Crystal record: RaAg2SiS4 (I222)

RaAg2SiS4 was modelled from RaAg2SiSe4 (I222; itself a constructed crystal) by replacing Se by S.

Structure relaxed by r2SCAN in the program VASP. Also run on that structure: mBEEF (VASP). Relaxed separately: the hybrid HSE06 (VASP) and PBEsol (VASP).

Computing times, on virtual CPUs of a shared AMD EPYC server
Method | k-points | One run
r2SCAN (VASP) | 5×5×5 | 4.9 min on 1 CPU
PBEsol (VASP) | 5×5×5 | 2.4 min on 1 CPU
SCAN (VASP) | 5×5×5 | 11 min on 1 CPU
mBEEF (VASP) | 5×5×5 | 6.7 min on 1 CPU
HSE06 (VASP) | 3×3×3 | 5.4 min on 12 CPUs
PBE0 (VASP) | 3×3×3 | 3.8 min on 8 CPUs
One run is the wall time to compute the 8-atom cell from scratch, at fixed geometry with those k-points, plus any analysis of its bands, orbitals and charges, which differs between methods. Semilocal runs correct the energies, forces and stresses of HSE06 (VASP) for a coarse k-mesh, and a single run's time leaves them out.

Spin-orbit coupling is left out of the properties listed below, though the crystal holds Ra. The formation energy's elemental references include the S8 molecule. mBEEF is a meta-GGA that was fitted to molecules, solids and adsorption together. mBEEF typically makes a semiconductor's gap 0.5 eV too narrow. The HSE06 k-mesh is coarse, which can put its gap about 0.05 eV off.

Band gap (eV): r2SCAN gives 1.44, HSE06 gives 2.06, PBEsol gives 0.90, mBEEF gives 1.64
Formation energy (eV/atom): r2SCAN gives −1.052, HSE06 gives −1.001, PBEsol gives −0.901
Volume per atom (Å³): r2SCAN gives 24.14, HSE06 gives 24.02, PBEsol gives 23.05
Harmonic-mean electron mass (m_e): r2SCAN gives 0.282, HSE06 gives 0.253, PBEsol gives 0.254, mBEEF gives 0.309
Harmonic-mean hole mass (m_e): r2SCAN gives 0.47, HSE06 gives 0.51, PBEsol gives 0.42, mBEEF gives 0.50

In r2SCAN the gap is indirect; the valence edge is mainly S p and Ag d; the conduction edge is mainly Ag s and S s. PBE0 typically makes a semiconductor's gap 0.5 eV too wide. The hybrid PBE0 in the program VASP disagrees on the band gap, giving 2.76 eV.

The machine-learned potential PET-MAD-S 1.6 relaxes the crystal into a higher symmetry, or very nearly so.

data_RaAg2SiS4
_symmetry_space_group_name_H-M 'I222'
_symmetry_Int_Tables_number 23
_cell_length_a 6.626
_cell_length_b 7.101
_cell_length_c 8.208
_cell_angle_alpha 90
_cell_angle_beta 90
_cell_angle_gamma 90
loop_
_atom_site_label
_atom_site_fract_x
_atom_site_fract_y
_atom_site_fract_z
Si1 0 0.5 0
S1 0.3167 0.1774 0.351
Ag1 0 0 0.309
Ra1 0.5 0 0

Si has 4 S at 2.14 Å.